Relaxed structures: P63/mmc Tm(0001) on Pnma Ca3SiO(110)

13 cells of Tm(0001) on 2 of Ca3SiO(110), with [7-5-20] along [1-11]; the film is strained by +4.0% and +3.7% in the plane and −2.5% along its normal. The learned potential PET-MAD placed the film on the substrate, for up to three pairs of terminations. DFT then relaxed up to 6 Å on each side of the interface, with the rest of the substrate held and the rest of the film rigid, and the same atoms of each slab alone.

The interface (Ca108O36Si36Tm65), relaxed in r2SCAN+rVV10:
245
Lattice="6.652 11.4833 0 -6.652 11.4833 0 0 0 51.2" pbc="T T F"
Ca -3.719 7.651 6.582
Ca 2.933 7.651 6.582
Ca -1.254 10.337 6.598
Ca 5.398 10.337 6.598
Si -0.143 7.644 6.675
Si -0.143 19.127 6.675
Ca -1.253 5.028 6.784
Ca -1.253 16.512 6.784
O -3.201 5.813 7.839
O -3.201 17.296 7.839
O -0.02 11.402 7.968
O -0.02 22.885 7.968
Ca -4.951 12.504 8.733
Ca 1.701 12.504 8.733
Ca 1.383 6.289 8.994
Ca 1.383 17.773 8.994
Ca 0.448 9.506 9.091
Si -3.207 9.744 9.127
Si 3.445 9.744 9.127
Ca 0.448 20.99 9.091
Ca -1.86 7.083 9.236
Ca -1.86 18.567 9.236
Si -0.096 3.702 9.269
Si -0.096 15.185 9.269
Ca -3.143 15.466 9.287
Ca 3.509 15.466 9.287
Ca -1.482 12.344 9.351
Ca 5.17 12.344 9.351
O -3.353 13.413 10.408
O 3.299 13.413 10.408
O 0.043 7.637 10.523
O 0.043 19.12 10.523
Ca 1.576 2.887 11.685
Ca 1.576 14.37 11.685
Ca -0.216 5.733 11.835
Ca -4.82 8.356 11.818
Ca 1.832 8.356 11.818
Ca -1.46 8.861 11.847
Ca -3.582 11.461 11.754
Ca 3.07 11.461 11.754
Ca -0.216 17.216 11.835
Ca -1.459 20.344 11.847
Si -6.625 11.511 11.936
Si 0.027 11.511 11.936
Ca -1.707 14.243 11.947
Ca 4.945 14.244 11.947
Si -3.331 17.189 11.855
Si 3.321 17.189 11.855
O 0 3.819 13.175
O -3.326 9.56 13.175
O 3.326 9.56 13.175
O 0 15.302 13.175
Ca 1.707 4.877 14.402
Ca 1.707 16.361 14.402
Ca 0.218 1.904 14.526
Ca -3.108 7.649 14.53
Si 0.003 7.638 14.515
Ca 3.544 7.649 14.53
Ca -1.707 10.67 14.475
Ca 4.945 10.67 14.475
Si -3.323 13.398 14.541
Ca 0.218 13.387 14.526
Si 3.329 13.398 14.541
Si 0.003 19.121 14.515
Ca -5.033 10.366 14.581
Ca 1.619 10.366 14.581
Ca -1.619 4.675 14.654
Ca -1.619 16.159 14.654
O 0 11.476 15.882
O -3.326 17.217 15.882
O 3.326 17.217 15.882
O 0 22.959 15.882
Ca 1.619 6.793 17.109
Ca 1.619 18.276 17.109
Si -0.003 3.83 17.249
Si -3.329 9.553 17.222
Ca -0.218 9.564 17.238
Si 3.323 9.553 17.222
Ca -1.619 12.585 17.182
Ca 5.033 12.585 17.182
Ca -3.544 15.302 17.233
Si -0.003 15.314 17.249
Ca 3.108 15.302 17.233
Ca -0.218 21.047 17.238
Ca -4.945 12.281 17.288
Ca 1.707 12.281 17.288
Ca -1.707 6.591 17.361
Ca -1.707 18.074 17.361
O 0 7.649 18.589
O -3.326 13.391 18.589
O 3.326 13.391 18.589
O 0 19.132 18.589
Ca -4.945 8.708 19.816
Ca 1.707 8.708 19.816
Ca -1.707 3.017 19.889
Ca 0.218 5.734 19.94
Ca -3.108 11.479 19.945
Si 0.003 11.468 19.929
Ca 3.544 11.479 19.945
Ca -1.707 14.501 19.889
Ca 0.218 17.218 19.94
Si 0.003 22.951 19.929
Si -3.323 5.745 19.956
Si 3.329 5.745 19.956
Ca -5.033 14.196 19.996
Ca 1.619 14.196 19.996
Ca -1.619 8.506 20.068
Ca -1.619 19.989 20.068
O 0 3.823 21.296
O -3.326 9.564 21.296
O 3.326 9.564 21.296
O 0 15.306 21.296
Ca -5.033 10.623 22.523
Ca 1.619 10.623 22.523
Ca -1.619 4.933 22.596
Ca -3.544 7.649 22.647
Ca 3.108 7.649 22.647
Si -3.329 13.383 22.636
Si 3.323 13.383 22.636
Ca -1.619 16.416 22.596
Ca -0.218 1.911 22.652
Ca 1.707 4.628 22.703
Si -0.003 7.661 22.663
Ca -0.218 13.394 22.652
Ca 1.707 16.111 22.703
Si -0.003 19.144 22.663
Ca -1.707 10.421 22.775
Ca 4.945 10.421 22.775
O 0 11.479 24.003
O -3.326 17.221 24.003
O 3.326 17.221 24.003
O 0 22.963 24.003
Ca -4.83 12.472 25.115
Ca 1.827 12.462 25.105
Si 0.024 3.831 25.202
Si 0.033 15.309 25.191
Si -3.324 9.584 25.325
Si 3.328 9.578 25.33
Ca 0.149 21.05 25.328
Ca 1.491 6.462 25.375
Ca -1.816 6.902 25.377
Ca 0.135 9.57 25.351
Ca 1.491 17.949 25.38
Ca -1.806 18.369 25.379
Ca -3.027 15.329 25.515
Ca 3.602 15.329 25.521
Ca -1.477 12.533 25.584
Ca 5.173 12.539 25.584
O -3.391 13.316 26.611
O 3.251 13.312 26.61
O -0.072 19.13 26.735
O -0.083 7.631 26.753
Ca 1.485 2.861 27.713
Ca 1.44 14.309 27.698
Ca 1.777 8.391 27.918
Ca -3.368 11.42 27.902
Ca 3.275 11.427 27.907
Ca 1.765 19.907 27.929
Si 3.225 5.793 28
Si 0.123 11.435 27.978
Si -6.524 11.459 27.961
Si 3.171 17.277 28.036
Ca -0.483 5.523 28.133
Ca 5.146 8.895 28.112
Ca -1.503 8.875 28.19
Ca -0.426 17.034 28.19
O 0.256 3.8 29.321
O -3.452 9.518 29.3
O 3.209 9.5 29.293
O 0.243 15.225 29.323
Ca -0.946 2.179 30.031
Ca -1.022 13.659 30.046
Ca 1.812 4.737 30.487
Ca 3.626 7.638 30.541
Ca -5.198 10.517 30.485
Ca 1.463 10.454 30.475
Ca 1.797 16.072 30.541
Ca -3.15 7.648 30.6
Si 0.22 19.193 31.056
Si 0.239 7.616 31.157
Tm 4.782 9.91 33.247
Tm -0.974 17.678 33.222
Tm -0.643 4.597 33.32
Tm -2.54 11.593 33.391
Tm 3.56 13.363 33.392
Tm 0.599 1.126 33.541
Tm 1.896 7.123 33.453
Tm -1.38 8.015 33.543
Tm 1.421 20.233 33.481
Tm 0.102 14.099 33.635
Tm -3.469 15.048 33.574
Tm 1.084 10.573 33.774
Tm 2.54 16.902 33.793
Tm 4.139 7.763 36.003
Tm 1.53 5.027 36.129
Tm -3.047 9.494 36.142
Tm 0.005 21.892 36.137
Tm -1.025 2.466 36.152
Tm -1.981 5.958 36.213
Tm 3.152 11.266 36.175
Tm -0.515 12.107 36.224
Tm -4.03 13.01 36.178
Tm 2.087 14.743 36.236
Tm -1.494 15.702 36.186
Tm 0.982 18.327 36.232
Tm 0.537 8.565 36.283
Tm 0.554 0.959 38.865
Tm -0.469 4.492 38.865
Tm 2.09 7.142 38.865
Tm -1.492 8.026 38.865
Tm -5.074 8.909 38.865
Tm 4.648 9.792 38.865
Tm 1.066 10.676 38.865
Tm -2.516 11.559 38.865
Tm 3.625 13.326 38.865
Tm 0.043 14.209 38.865
Tm -3.539 15.092 38.865
Tm 2.601 16.859 38.865
Tm -0.981 17.742 38.865
Tm -0.983 2.434 41.679
Tm 1.575 5.084 41.679
Tm -2.006 5.967 41.679
Tm 4.134 7.734 41.679
Tm 0.552 8.617 41.679
Tm -3.03 9.5 41.679
Tm 3.11 11.267 41.679
Tm -0.471 12.15 41.679
Tm -4.053 13.034 41.679
Tm 2.087 14.8 41.679
Tm -1.495 15.684 41.679
Tm 1.064 18.334 41.679
Tm 0.04 21.867 41.679
Tm 0.556 0.973 44.387
Tm -0.467 4.506 44.387
Tm 2.091 7.156 44.387
Tm -1.491 8.039 44.387
Tm -5.073 8.922 44.387
Tm 4.65 9.806 44.387
Tm 1.068 10.689 44.387
Tm -2.514 11.572 44.387
Tm 3.626 13.339 44.387
Tm 0.044 14.222 44.387
Tm -3.538 15.106 44.387
Tm 2.603 16.872 44.387
Tm -0.979 17.756 44.387

The strained slab of P63/mmc Tm(0001) alone (Tm65), relaxed in r2SCAN+rVV10:
65
Lattice="6.652 11.4833 0 -6.652 11.4833 0 0 0 25.6" pbc="T T F"
Tm 0.544 0.96 7.478
Tm -0.48 4.494 7.477
Tm 2.078 7.144 7.478
Tm -1.502 8.027 7.478
Tm -5.085 8.91 7.477
Tm 4.638 9.793 7.477
Tm 1.055 10.676 7.478
Tm -2.526 11.56 7.477
Tm 3.614 13.327 7.478
Tm 0.032 14.21 7.478
Tm -3.55 15.093 7.478
Tm 2.59 16.86 7.478
Tm -0.991 17.743 7.477
Tm -0.994 2.43 10.102
Tm 1.564 5.08 10.102
Tm -2.017 5.963 10.102
Tm 4.123 7.73 10.102
Tm 0.541 8.613 10.102
Tm -3.041 9.497 10.102
Tm 3.1 11.263 10.102
Tm -0.483 12.146 10.102
Tm -4.064 13.03 10.102
Tm 2.076 14.796 10.102
Tm -1.506 15.68 10.102
Tm 1.053 18.33 10.102
Tm 0.029 21.863 10.102
Tm 0.543 0.961 12.812
Tm -0.48 4.495 12.812
Tm 2.078 7.144 12.812
Tm -1.504 8.028 12.812
Tm -5.085 8.911 12.812
Tm 4.637 9.794 12.812
Tm 1.055 10.678 12.812
Tm -2.527 11.561 12.812
Tm 3.613 13.328 12.812
Tm 0.031 14.211 12.812
Tm -3.55 15.094 12.812
Tm 2.59 16.861 12.812
Tm -0.992 17.744 12.812
Tm -0.994 2.436 15.626
Tm 1.564 5.086 15.626
Tm -2.018 5.969 15.626
Tm 4.123 7.736 15.626
Tm 0.541 8.619 15.626
Tm -3.041 9.502 15.626
Tm 3.099 11.269 15.626
Tm -0.483 12.152 15.626
Tm -4.064 13.036 15.626
Tm 2.076 14.802 15.626
Tm -1.506 15.686 15.626
Tm 1.052 18.336 15.626
Tm 0.029 21.869 15.626
Tm 0.545 0.975 18.334
Tm -0.478 4.508 18.334
Tm 2.08 7.158 18.334
Tm -1.502 8.041 18.334
Tm -5.084 8.925 18.334
Tm 4.638 9.808 18.334
Tm 1.056 10.691 18.334
Tm -2.525 11.575 18.334
Tm 3.615 13.341 18.334
Tm 0.033 14.225 18.334
Tm -3.549 15.108 18.334
Tm 2.592 16.875 18.334
Tm -0.99 17.758 18.334

The interface (Ca108O36Si36Tm65), relaxed in r2SCAN+rVV10:
245
Lattice="6.652 11.4833 0 -6.652 11.4833 0 0 0 51.2" pbc="T T F"
Ca 2.184 4.585 6.524
Ca 2.184 16.068 6.524
Si -3.338 13.389 6.597
Si 3.314 13.389 6.597
Ca -0.356 1.978 6.674
Ca -0.356 13.462 6.674
Ca -2.307 10.701 6.831
Ca 4.345 10.701 6.831
O -0.299 11.503 7.848
O 6.353 11.503 7.848
O -3.356 17.12 7.991
O 3.296 17.12 7.991
Ca -1.665 6.734 8.848
Ca -1.665 18.217 8.848
Ca -4.895 12.466 8.91
Ca 1.757 12.466 8.91
Ca 0.248 9.638 9.105
Ca -2.93 15.206 9.095
Ca 3.722 15.206 9.095
Ca 0.248 21.121 9.105
Si 0.124 3.856 9.178
Si 0.124 15.339 9.178
Si -3.322 9.512 9.344
Si 3.33 9.512 9.344
Ca 1.812 6.502 9.382
Ca 1.812 17.986 9.382
Ca -1.593 12.27 9.519
Ca 5.059 12.27 9.519
O 0.019 7.655 10.43
O 0.02 19.138 10.43
O -3.321 13.365 10.572
O 3.331 13.365 10.572
Ca 1.633 2.977 11.702
Ca 1.633 14.46 11.702
Ca -0.243 5.728 11.822
Ca -1.65 8.704 11.759
Ca 5.002 8.704 11.759
Ca -0.242 17.211 11.822
Si -3.294 5.72 11.944
Ca 1.676 8.475 11.938
Ca -3.593 11.475 11.907
Si 0.006 11.464 11.943
Ca 3.059 11.475 11.907
Si -3.294 17.203 11.944
Ca 1.677 19.958 11.938
Si 0.006 22.947 11.943
Ca -1.707 14.243 11.998
Ca 4.945 14.244 11.998
O 0 3.819 13.226
O -3.326 9.56 13.226
O 3.326 9.56 13.226
O 0 15.302 13.226
Ca 1.707 4.877 14.454
Ca -1.707 10.67 14.526
Ca 4.945 10.67 14.526
Ca 1.707 16.361 14.454
Ca 0.218 1.904 14.577
Ca -3.108 7.649 14.582
Si 0.003 7.638 14.566
Ca 3.544 7.649 14.582
Ca -5.033 10.366 14.633
Ca 1.619 10.366 14.633
Si -3.323 13.398 14.593
Ca 0.218 13.387 14.577
Si 3.329 13.398 14.593
Si 0.003 19.121 14.566
Ca -1.619 4.675 14.706
Ca -1.619 16.159 14.706
O 0 11.476 15.933
O -3.326 17.217 15.933
O 3.326 17.217 15.933
O 0 22.959 15.933
Ca 1.619 6.793 17.161
Ca -1.619 12.585 17.233
Ca 5.033 12.585 17.233
Ca 1.619 18.276 17.161
Si -0.003 3.83 17.3
Si -3.329 9.553 17.273
Ca -0.218 9.564 17.289
Si 3.323 9.553 17.273
Ca -4.945 12.281 17.34
Ca 1.707 12.281 17.34
Ca -3.544 15.302 17.284
Si -0.003 15.314 17.3
Ca 3.108 15.302 17.284
Ca -0.218 21.047 17.289
Ca -1.707 6.591 17.413
Ca -1.707 18.074 17.413
O 0 7.649 18.64
O -3.326 13.391 18.64
O 3.326 13.391 18.64
O 0 19.132 18.64
Ca -1.707 3.017 19.941
Ca -4.945 8.708 19.868
Ca 1.707 8.708 19.868
Ca -1.707 14.501 19.941
Si -3.323 5.745 20.007
Ca 0.218 5.734 19.992
Si 3.329 5.745 20.007
Ca -3.108 11.479 19.996
Si 0.003 11.468 19.98
Ca 3.544 11.479 19.996
Ca -5.033 14.196 20.047
Ca 1.619 14.196 20.047
Ca 0.218 17.218 19.992
Si 0.003 22.951 19.98
Ca -1.619 8.506 20.12
Ca -1.619 19.989 20.12
O 0 3.823 21.347
O -3.326 9.564 21.347
O 3.326 9.564 21.347
O 0 15.306 21.347
Ca -1.619 4.933 22.648
Ca -5.033 10.623 22.575
Ca 1.619 10.623 22.575
Ca -1.619 16.416 22.648
Ca -0.218 1.911 22.703
Ca -3.544 7.649 22.699
Ca 3.108 7.649 22.699
Si -0.003 7.661 22.714
Si -3.329 13.383 22.688
Ca -0.218 13.394 22.703
Si 3.323 13.383 22.688
Si -0.003 19.144 22.714
Ca 1.707 4.628 22.754
Ca -1.707 10.421 22.827
Ca 4.945 10.421 22.827
Ca 1.707 16.111 22.754
O 0 11.479 24.055
O -3.326 17.221 24.055
O 3.326 17.221 24.055
O 0 22.963 24.055
Ca 1.791 12.519 25.128
Ca -1.622 6.802 25.249
Ca -4.877 12.498 25.165
Si -0.046 3.841 25.29
Si -3.393 9.606 25.328
Si 3.356 9.603 25.298
Si 0.005 15.318 25.301
Ca -1.614 18.277 25.276
Ca -3.055 15.291 25.391
Ca 3.526 15.352 25.411
Ca 5.08 12.452 25.539
Ca 1.687 6.636 25.607
Ca 0.301 9.553 25.62
Ca -1.576 12.338 25.62
Ca 1.686 18.192 25.574
Ca 0.097 21.101 25.628
O -0.154 7.578 26.745
O 3.302 13.401 26.74
O -3.341 13.376 26.761
O -0.111 19.102 26.947
Ca 1.488 3.014 27.683
Ca 1.462 14.378 27.697
Ca -1.92 8.66 27.872
Ca 3.045 11.361 27.919
Si -3.302 17.041 27.894
Ca 4.407 8.384 27.973
Ca -3.799 11.437 28.007
Si 3.245 17.181 27.981
Si 6.502 11.584 28.106
Ca -0.256 17.059 28.103
Ca -0.235 5.791 28.196
Si -0.121 11.461 28.226
Ca 4.837 14.407 28.411
Ca -1.844 14.29 28.545
Ca 1.471 19.993 28.751
O -3.384 9.641 29.199
O 0.247 3.826 29.342
O 3.37 9.738 29.365
O 0.254 15.13 29.401
Ca 1.453 9.217 30.148
Ca 2.1 4.876 30.43
Ca 2.028 16.205 30.482
Ca 0.317 1.934 30.605
Ca 4.949 10.594 30.563
Ca 0.482 13.171 30.629
Ca -2.161 10.621 30.652
Si -3.343 13.528 31.237
Si 3.706 13.518 31.344
Tm -2.125 4.443 33.254
Tm 0.407 7.334 33.412
Tm -3.232 8.079 33.411
Tm -4.204 11.831 33.435
Tm -1.696 14.364 33.409
Tm -2.768 18.125 33.416
Tm 2.878 10.085 33.646
Tm 5.323 12.611 33.628
Tm -0.11 20.574 33.592
Tm 1.54 3.72 33.679
Tm -0.579 10.793 33.701
Tm 1.996 13.58 33.669
Tm 0.907 17.081 33.724
Tm -1.668 6.71 36.102
Tm -0.668 3.231 36.194
Tm 1.925 5.885 36.205
Tm 4.468 8.521 36.221
Tm -2.728 10.238 36.175
Tm -6.264 11.17 36.242
Tm -0.155 12.939 36.239
Tm 2.471 15.623 36.239
Tm -1.194 16.485 36.156
Tm 1.418 19.146 36.233
Tm 0.887 9.352 36.252
Tm 3.42 12.052 36.313
Tm -3.687 13.777 36.256
Tm 1.381 3.796 38.905
Tm -2.201 4.679 38.905
Tm 0.357 7.329 38.905
Tm -3.224 8.212 38.905
Tm 2.916 9.979 38.905
Tm -0.666 10.862 38.905
Tm -4.248 11.746 38.905
Tm 5.474 12.629 38.905
Tm 1.892 13.512 38.905
Tm -1.689 14.396 38.905
Tm 0.869 17.046 38.905
Tm -2.713 17.929 38.905
Tm -0.154 20.579 38.905
Tm -0.663 3.204 41.719
Tm 1.895 5.854 41.719
Tm -1.687 6.738 41.719
Tm 4.453 8.504 41.719
Tm 0.872 9.388 41.719
Tm -2.71 10.271 41.719
Tm -6.292 11.154 41.719
Tm 3.43 12.038 41.719
Tm -0.152 12.921 41.719
Tm -3.734 13.804 41.719
Tm 2.407 15.571 41.719
Tm -1.175 16.454 41.719
Tm 1.383 19.104 41.719
Tm 1.379 3.782 44.427
Tm -2.203 4.666 44.427
Tm 0.356 7.316 44.427
Tm -3.226 8.199 44.427
Tm 2.914 9.966 44.427
Tm -0.668 10.849 44.427
Tm -4.249 11.732 44.427
Tm 5.473 12.616 44.427
Tm 1.891 13.499 44.427
Tm -1.691 14.382 44.427
Tm 0.868 17.032 44.427
Tm -2.714 17.916 44.427
Tm -0.156 20.566 44.427

The interface (Ca108O36Si36Tm65), relaxed in r2SCAN+rVV10:
245
Lattice="6.652 11.4833 0 -6.652 11.4833 0 0 0 51.2" pbc="T T F"
Ca -0.414 1.861 6.626
Ca -0.414 13.344 6.626
Ca 2.052 4.591 6.67
Si -3.466 13.384 6.749
Si 3.186 13.384 6.749
Ca 2.053 16.074 6.67
Ca -4.548 10.756 6.873
Ca 2.104 10.756 6.873
O -6.528 11.547 7.91
O 0.124 11.546 7.91
O -3.363 17.154 8.034
O 3.289 17.154 8.034
Ca -1.658 6.782 8.837
Ca -1.658 18.265 8.837
Ca -1.921 12.08 9.14
Ca 4.731 12.08 9.14
Si 0.106 4.017 9.176
Ca -2.882 15.259 9.151
Ca 3.77 15.259 9.151
Si 0.106 15.5 9.176
Ca -5.186 12.829 9.27
Ca 1.466 12.829 9.27
Ca 1.819 6.603 9.409
Si -3.42 9.46 9.366
Si 3.232 9.46 9.366
Ca 0.169 9.737 9.363
Ca 1.819 18.086 9.409
Ca 0.169 21.22 9.363
O -0.032 7.683 10.49
O -0.032 19.166 10.49
O -3.329 13.399 10.602
O 3.323 13.399 10.602
Ca 1.708 3.085 11.831
Ca -0.269 5.743 11.835
Ca -1.726 8.675 11.792
Ca 4.926 8.675 11.792
Ca 1.708 14.569 11.831
Ca -0.269 17.226 11.835
Ca -3.558 11.484 11.909
Si -0.041 11.499 11.941
Ca 3.094 11.484 11.909
Si 6.611 11.499 11.941
Si -3.305 5.743 11.991
Ca 1.626 8.478 12.013
Ca -1.707 14.243 12.021
Ca 4.945 14.244 12.021
Si -3.305 17.227 11.991
Ca 1.626 19.961 12.013
O 0 3.819 13.249
O -3.326 9.56 13.249
O 3.326 9.56 13.249
O 0 15.302 13.249
Ca 1.707 4.877 14.476
Ca -1.707 10.67 14.549
Ca 4.945 10.67 14.549
Ca 1.707 16.361 14.476
Ca 0.218 1.904 14.6
Ca -3.108 7.649 14.605
Si 0.003 7.638 14.589
Ca 3.544 7.649 14.605
Si -3.323 13.398 14.616
Ca 0.218 13.387 14.6
Si 3.329 13.398 14.616
Si 0.003 19.121 14.589
Ca -1.619 4.675 14.728
Ca -5.033 10.366 14.656
Ca 1.619 10.366 14.656
Ca -1.619 16.159 14.728
O 0 11.476 15.956
O -3.326 17.217 15.956
O 3.326 17.217 15.956
O 0 22.959 15.956
Ca 1.619 6.793 17.184
Ca 1.619 18.276 17.184
Si -0.003 3.83 17.323
Si -3.329 9.553 17.296
Ca -0.218 9.564 17.312
Si 3.323 9.553 17.296
Ca -1.619 12.585 17.256
Ca 5.033 12.585 17.256
Ca -3.544 15.302 17.307
Si -0.003 15.314 17.323
Ca 3.108 15.302 17.307
Ca -0.218 21.047 17.312
Ca -1.707 6.591 17.435
Ca -4.945 12.281 17.363
Ca 1.707 12.281 17.363
Ca -1.707 18.074 17.435
O 0 7.649 18.663
O -3.326 13.391 18.663
O 3.326 13.391 18.663
O 0 19.132 18.663
Ca -4.945 8.708 19.891
Ca 1.707 8.708 19.891
Ca -1.707 3.017 19.963
Si -3.323 5.745 20.03
Ca 0.218 5.734 20.014
Si 3.329 5.745 20.03
Ca -3.108 11.479 20.019
Si 0.003 11.468 20.003
Ca 3.544 11.479 20.019
Ca -1.707 14.501 19.963
Ca 0.218 17.218 20.014
Si 0.003 22.951 20.003
Ca -1.619 8.506 20.142
Ca -5.033 14.196 20.07
Ca 1.619 14.196 20.07
Ca -1.619 19.989 20.142
O 0 3.823 21.37
O -3.326 9.564 21.37
O 3.326 9.564 21.37
O 0 15.306 21.37
Ca -5.033 10.623 22.598
Ca 1.619 10.623 22.598
Ca -0.218 1.911 22.726
Ca -1.619 4.933 22.67
Ca -3.544 7.649 22.721
Ca 3.108 7.649 22.721
Si -0.003 7.661 22.737
Si -3.329 13.383 22.71
Ca -0.218 13.394 22.726
Si 3.323 13.383 22.71
Ca -1.619 16.416 22.67
Si -0.003 19.144 22.737
Ca 1.707 4.628 22.777
Ca -1.707 10.421 22.849
Ca 4.945 10.421 22.849
Ca 1.707 16.111 22.777
O 0 11.479 24.077
O -3.326 17.221 24.077
O 3.326 17.221 24.077
O 0 22.963 24.077
Ca -1.551 6.774 25.267
Si -3.327 9.56 25.319
Si 3.326 9.566 25.331
Ca -1.553 18.26 25.275
Si 0.007 3.831 25.389
Ca -1.813 12.222 25.441
Ca 4.842 12.231 25.44
Ca -5.103 12.623 25.392
Ca 1.541 12.64 25.399
Ca -3.183 15.315 25.402
Si 0.003 15.324 25.39
Ca 3.458 15.32 25.418
Ca 1.788 6.742 25.58
Ca 0.263 9.594 25.578
Ca 1.789 18.216 25.593
Ca 0.263 21.073 25.578
O -3.387 13.39 26.785
O 3.26 13.395 26.802
O 0.012 7.625 26.861
O 0.013 19.107 26.88
Ca -1.932 8.562 27.851
Ca 4.724 8.573 27.874
Si -3.243 17.215 27.95
Ca -1.516 2.638 27.961
Ca -0.073 5.602 27.962
Si -3.219 5.712 27.961
Ca -1.515 14.11 27.961
Ca -0.093 17.075 27.972
Si -0.142 11.41 28.13
Si 6.527 11.416 28.107
Ca 2.932 11.453 28.149
Ca -3.711 11.449 28.171
Ca -4.799 14.653 28.223
Ca 1.856 14.655 28.302
Ca 1.56 8.502 28.939
Ca 1.545 19.953 28.944
O -3.299 9.574 29.25
O 3.366 9.619 29.278
O -0.133 3.728 29.352
O -0.154 15.212 29.353
Ca -1.904 4.775 30.502
Ca -1.971 16.241 30.482
Ca 0.216 1.833 30.587
Ca -1.84 10.352 30.617
Ca 4.884 10.437 30.583
Ca 0.127 13.31 30.643
Si -3.199 13.412 31.026
Si 3.468 13.399 31.141
Tm 1.301 4.114 33.286
Tm 0.043 7.584 33.315
Tm 2.497 10.363 33.323
Tm -4.403 11.947 33.255
Tm 0.565 17.284 33.342
Tm 3.821 6.884 33.447
Tm -3.371 8.307 33.464
Tm 5.091 12.835 33.453
Tm -2.012 14.49 33.455
Tm 1.82 13.752 33.55
Tm -0.301 20.807 33.59
Tm -2.337 4.764 33.777
Tm -0.935 11.138 33.785
Tm 0.667 1.999 35.992
Tm 2.145 8.182 36.06
Tm -4.956 9.922 36.134
Tm 4.693 10.745 36.113
Tm 0.138 15.218 36.12
Tm -3.455 16.151 36.091
Tm 2.66 17.84 36.143
Tm -0.867 18.724 36.136
Tm -0.314 5.507 36.156
Tm -1.409 8.965 36.172
Tm 1.198 11.679 36.194
Tm -2.485 12.587 36.209
Tm 3.723 14.284 36.266
Tm 1.172 4.029 38.828
Tm -2.41 4.913 38.828
Tm 3.73 6.679 38.828
Tm 0.148 7.563 38.828
Tm -3.434 8.446 38.828
Tm 2.707 10.213 38.828
Tm -0.875 11.096 38.828
Tm -4.457 11.979 38.828
Tm 5.265 12.863 38.828
Tm 1.683 13.746 38.828
Tm -1.899 14.629 38.828
Tm 0.66 17.279 38.828
Tm -0.364 20.813 38.828
Tm 0.657 1.971 41.642
Tm -0.366 5.504 41.642
Tm 2.192 8.154 41.642
Tm -1.389 9.037 41.642
Tm -4.971 9.921 41.642
Tm 4.751 10.804 41.642
Tm 1.169 11.687 41.642
Tm -2.413 12.57 41.642
Tm 3.728 14.337 41.642
Tm 0.146 15.22 41.642
Tm -3.436 16.104 41.642
Tm 2.704 17.87 41.642
Tm -0.878 18.754 41.642
Tm 1.173 4.043 44.35
Tm -2.409 4.926 44.35
Tm 3.732 6.693 44.35
Tm 0.15 7.576 44.35
Tm -3.432 8.459 44.35
Tm 2.708 10.226 44.35
Tm -0.874 11.109 44.35
Tm -4.455 11.993 44.35
Tm 5.267 12.876 44.35
Tm 1.685 13.759 44.35
Tm -1.897 14.643 44.35
Tm 0.661 17.293 44.35
Tm -0.362 20.826 44.35
